Relaxed structures: F-43m Li2AgSb(110) on F-43m GaAs(110)

3 cells of Li2AgSb(110) on 4 of GaAs(110), with [1-1-2] along [1-10]; the film is strained by −0.9% and −0.9% in the plane and +0.6% along its normal. The learned potential PET-MAD placed the film on the substrate, for up to three pairs of terminations. DFT then relaxed up to 6 Å on each side of the interface, with the rest of the substrate held and the rest of the film rigid, and the same atoms of each slab alone.

The interface (30 Ag, 48 As, 48 Ga, 60 Li and 30 Sb atoms), relaxed in r2SCAN+rVV10:
216
Lattice="7.9899 0 0 0 11.2994 0 0 0 60.48" pbc="T T F"
As 3.987 1.229 7.387
As 7.982 1.229 7.387
As 3.987 6.878 7.387
As 7.982 6.878 7.387
Ga 1.99 2.421 8.056
Ga 5.985 2.421 8.056
Ga 1.99 8.071 8.056
Ga 5.985 8.071 8.056
Ga 3.994 0.015 9.54
Ga 7.989 0.015 9.54
Ga 3.994 5.665 9.54
Ga 7.989 5.665 9.54
As 1.995 4.246 9.64
As 5.99 4.246 9.64
As 1.995 9.896 9.64
As 5.99 9.896 9.64
As 3.994 1.387 11.606
As 7.989 1.387 11.606
Ga 1.997 2.811 11.638
Ga 5.992 2.811 11.638
As 3.994 7.037 11.606
As 7.989 7.037 11.606
Ga 1.997 8.46 11.638
Ga 5.992 8.46 11.638
Ga 0 0 13.619
Ga 3.995 0 13.619
As 1.998 4.237 13.619
As 5.992 4.237 13.619
Ga 0 5.65 13.619
Ga 3.995 5.65 13.619
As 1.998 9.887 13.619
As 5.992 9.887 13.619
As 0 1.412 15.617
As 3.995 1.412 15.617
Ga 1.998 2.825 15.617
Ga 5.992 2.825 15.617
As 0 7.062 15.617
As 3.995 7.062 15.617
Ga 1.998 8.475 15.617
Ga 5.992 8.475 15.617
Ga 0 0 17.614
Ga 3.995 0 17.614
As 1.998 4.237 17.614
As 5.992 4.237 17.614
Ga 0 5.65 17.614
Ga 3.995 5.65 17.614
As 1.998 9.887 17.614
As 5.992 9.887 17.614
As 0 1.412 19.612
As 3.995 1.412 19.612
Ga 1.998 2.825 19.612
Ga 5.992 2.825 19.612
As 0 7.062 19.612
As 3.995 7.062 19.612
Ga 1.998 8.475 19.612
Ga 5.992 8.475 19.612
Ga 0 0 21.609
Ga 3.995 0 21.609
As 1.998 4.237 21.609
As 5.992 4.237 21.609
Ga 0 5.65 21.609
Ga 3.995 5.65 21.609
As 1.998 9.887 21.609
As 5.992 9.887 21.609
As 0 1.412 23.607
As 3.995 1.412 23.607
Ga 1.998 2.825 23.607
Ga 5.992 2.825 23.607
As 0 7.062 23.607
As 3.995 7.062 23.607
Ga 1.998 8.475 23.607
Ga 5.992 8.475 23.607
As 5.974 4.294 25.523
As 1.985 4.254 25.616
Ga 3.969 5.694 25.642
Ga 7.982 5.673 25.604
As 2.009 9.842 25.61
As 5.994 9.875 25.633
Ga 0.025 11.249 25.576
Ga 3.986 11.277 25.598
Ga 6.015 2.752 27.36
As 0.015 1.389 27.529
As 4.008 1.392 27.574
Ga 2.025 2.806 27.588
As 7.939 7.112 27.634
As 3.984 7.097 27.686
Ga 1.971 8.482 27.66
Ga 5.929 8.558 27.718
Ga 0.031 5.269 29.17
As 6.041 3.953 29.42
Ga 4.164 5.468 29.503
As 1.925 10.115 29.49
Ga 7.781 0.102 29.595
As 2.098 4.131 29.697
Ga 3.934 0.301 29.794
As 5.837 9.874 29.795
Li 5.091 2.658 31.413
Li 2.241 6.059 31.64
Sb 2.099 8.857 31.831
Ag 4.933 8.514 31.945
Sb 7.767 1.497 31.961
Ag 7.457 4.323 31.994
Li 7.496 7.21 32.042
Li 7.554 9.98 31.997
Ag 2.557 0.577 32.05
Li 2.126 3.193 32.054
Sb 4.943 5.688 32.14
Li 5.162 11.258 32.136
Sb 0.834 5.488 34.217
Li 3.528 7.318 34.189
Li 3.502 10.171 34.206
Li 0.885 11.134 34.245
Sb 3.615 1.742 34.339
Li 6.054 3.614 34.267
Ag 3.461 4.586 34.305
Ag 6.308 0.821 34.353
Li 0.875 2.641 34.375
Li 6.208 6.515 34.432
Ag 0.786 8.32 34.405
Sb 6.165 9.309 34.368
Ag 2.224 0.779 36.646
Sb 7.546 1.717 36.646
Li 4.885 2.66 36.646
Li 2.222 3.601 36.645
Ag 7.551 4.546 36.646
Sb 4.882 5.483 36.646
Li 2.221 6.426 36.646
Li 7.549 7.368 36.645
Ag 4.888 8.312 36.646
Sb 2.219 9.25 36.646
Li 7.548 10.193 36.646
Li 4.886 11.134 36.645
Ag 6.219 0.779 38.987
Sb 3.551 1.717 38.987
Li 0.89 2.66 38.987
Li 6.217 3.601 38.987
Ag 3.556 4.546 38.987
Sb 0.887 5.483 38.987
Li 6.216 6.426 38.987
Li 3.554 7.368 38.987
Ag 0.893 8.312 38.987
Sb 6.214 9.25 38.987
Li 3.553 10.193 38.987
Li 0.891 11.134 38.987
Ag 2.224 0.779 41.329
Sb 7.546 1.717 41.328
Li 4.885 2.66 41.328
Li 2.222 3.601 41.328
Ag 7.551 4.546 41.329
Sb 4.882 5.483 41.328
Li 2.221 6.426 41.328
Li 7.549 7.368 41.328
Ag 4.888 8.312 41.329
Sb 2.219 9.25 41.328
Li 7.548 10.193 41.328
Li 4.886 11.134 41.328
Ag 6.219 0.779 43.67
Sb 3.551 1.717 43.67
Li 0.89 2.66 43.67
Li 6.217 3.601 43.669
Ag 3.556 4.546 43.67
Sb 0.887 5.483 43.67
Li 6.216 6.426 43.67
Li 3.554 7.368 43.669
Ag 0.893 8.312 43.67
Sb 6.214 9.25 43.67
Li 3.553 10.193 43.67
Li 0.891 11.134 43.669
Ag 2.224 0.779 46.011
Sb 7.546 1.717 46.011
Li 4.885 2.66 46.011
Li 2.222 3.601 46.011
Ag 7.551 4.546 46.011
Sb 4.882 5.483 46.011
Li 2.221 6.426 46.011
Li 7.549 7.368 46.011
Ag 4.888 8.312 46.011
Sb 2.219 9.25 46.011
Li 7.548 10.193 46.011
Li 4.886 11.134 46.011
Ag 6.219 0.779 48.353
Sb 3.551 1.717 48.352
Li 0.89 2.66 48.352
Li 6.217 3.601 48.352
Ag 3.556 4.546 48.353
Sb 0.887 5.483 48.352
Li 6.216 6.426 48.352
Li 3.554 7.368 48.352
Ag 0.893 8.312 48.353
Sb 6.214 9.25 48.352
Li 3.553 10.193 48.352
Li 0.891 11.134 48.352
Li 2.137 3.543 50.571
Li 7.464 7.31 50.571
Li 4.8 11.076 50.571
Ag 2.286 0.827 50.719
Sb 7.577 1.742 50.724
Li 4.781 2.59 50.706
Ag 7.612 4.593 50.719
Sb 4.914 5.508 50.724
Li 2.118 6.356 50.706
Ag 4.949 8.36 50.719
Sb 2.251 9.275 50.724
Li 7.444 10.123 50.706
Ag 6.038 0.654 52.739
Ag 3.375 4.42 52.739
Ag 0.712 8.187 52.739
Li 6.119 3.532 52.828
Li 3.456 7.299 52.828
Li 0.793 11.065 52.828
Li 1.058 2.779 53.072
Li 6.385 6.545 53.072
Li 3.721 10.311 53.072
Sb 3.533 1.705 53.165
Sb 0.869 5.472 53.165
Sb 6.196 9.238 53.165

The strained slab of F-43m Li2AgSb(110) alone (30 Ag, 60 Li and 30 Sb atoms), relaxed in r2SCAN+rVV10:
120
Lattice="7.9899 0 0 0 11.2994 0 0 0 34.56" pbc="T T F"
Sb 7.505 1.722 6.609
Sb 4.842 5.488 6.609
Sb 2.179 9.255 6.609
Li 5.036 2.803 6.697
Li 2.372 6.569 6.697
Li 7.699 10.335 6.697
Li 2.088 3.544 6.926
Li 7.414 7.31 6.926
Li 4.751 11.077 6.926
Ag 2.008 0.659 7.07
Ag 7.334 4.426 7.07
Ag 4.671 8.192 7.07
Sb 3.563 1.758 9.049
Sb 0.9 5.524 9.049
Sb 6.226 9.291 9.049
Ag 6.258 0.839 9.054
Li 0.766 2.608 9.068
Ag 3.595 4.605 9.054
Li 6.093 6.375 9.068
Ag 0.932 8.372 9.054
Li 3.43 10.141 9.068
Li 6.101 3.554 9.216
Li 3.437 7.321 9.216
Li 0.774 11.087 9.216
Ag 2.198 0.794 11.426
Sb 7.519 1.732 11.426
Li 4.858 2.675 11.426
Li 2.196 3.616 11.426
Ag 7.524 4.56 11.426
Sb 4.856 5.498 11.426
Li 2.195 6.441 11.426
Li 7.522 7.383 11.426
Ag 4.861 8.327 11.426
Sb 2.192 9.265 11.426
Li 7.521 10.207 11.426
Li 4.859 11.149 11.426
Ag 6.193 0.794 13.768
Sb 3.524 1.732 13.767
Li 0.863 2.675 13.767
Li 6.191 3.616 13.767
Ag 3.529 4.56 13.768
Sb 0.861 5.498 13.767
Li 6.19 6.441 13.767
Li 3.527 7.383 13.767
Ag 0.866 8.327 13.768
Sb 6.187 9.265 13.767
Li 3.526 10.207 13.767
Li 0.864 11.149 13.767
Ag 2.198 0.794 16.109
Sb 7.519 1.732 16.109
Li 4.858 2.675 16.109
Li 2.196 3.616 16.109
Ag 7.524 4.56 16.109
Sb 4.856 5.498 16.109
Li 2.195 6.441 16.109
Li 7.522 7.383 16.109
Ag 4.861 8.327 16.109
Sb 2.192 9.265 16.109
Li 7.521 10.207 16.109
Li 4.859 11.149 16.109
Li 6.191 3.616 18.45
Li 3.527 7.383 18.45
Li 0.864 11.149 18.45
Ag 6.193 0.794 18.45
Sb 3.524 1.732 18.45
Li 0.863 2.675 18.45
Ag 3.529 4.56 18.45
Sb 0.861 5.498 18.45
Li 6.19 6.441 18.45
Ag 0.866 8.327 18.45
Sb 6.187 9.265 18.45
Li 3.526 10.207 18.45
Ag 2.198 0.794 20.792
Sb 7.519 1.732 20.792
Li 4.858 2.675 20.791
Li 2.196 3.616 20.791
Ag 7.524 4.56 20.792
Sb 4.856 5.498 20.792
Li 2.195 6.441 20.791
Li 7.522 7.383 20.791
Ag 4.861 8.327 20.792
Sb 2.192 9.265 20.792
Li 7.521 10.207 20.791
Li 4.859 11.149 20.791
Ag 6.193 0.794 23.133
Sb 3.524 1.732 23.133
Li 0.863 2.675 23.133
Li 6.191 3.616 23.133
Ag 3.529 4.56 23.133
Sb 0.861 5.498 23.133
Li 6.19 6.441 23.133
Li 3.527 7.383 23.133
Ag 0.866 8.327 23.133
Sb 6.187 9.265 23.133
Li 3.526 10.207 23.133
Li 0.864 11.149 23.133
Li 2.111 3.558 25.351
Li 7.437 7.325 25.351
Li 4.774 11.091 25.351
Ag 2.259 0.842 25.5
Sb 7.551 1.757 25.504
Li 4.754 2.604 25.487
Ag 7.586 4.608 25.5
Sb 4.887 5.523 25.504
Li 2.091 6.371 25.487
Ag 4.922 8.375 25.5
Sb 2.224 9.29 25.504
Li 7.418 10.137 25.487
Ag 6.012 0.669 27.52
Ag 3.348 4.435 27.52
Ag 0.685 8.202 27.52
Li 6.093 3.547 27.608
Li 3.43 7.314 27.608
Li 0.766 11.08 27.608
Sb 3.506 1.72 27.945
Li 1.032 2.793 27.852
Sb 0.843 5.487 27.945
Li 6.358 6.56 27.852
Sb 6.169 9.253 27.945
Li 3.695 10.326 27.852
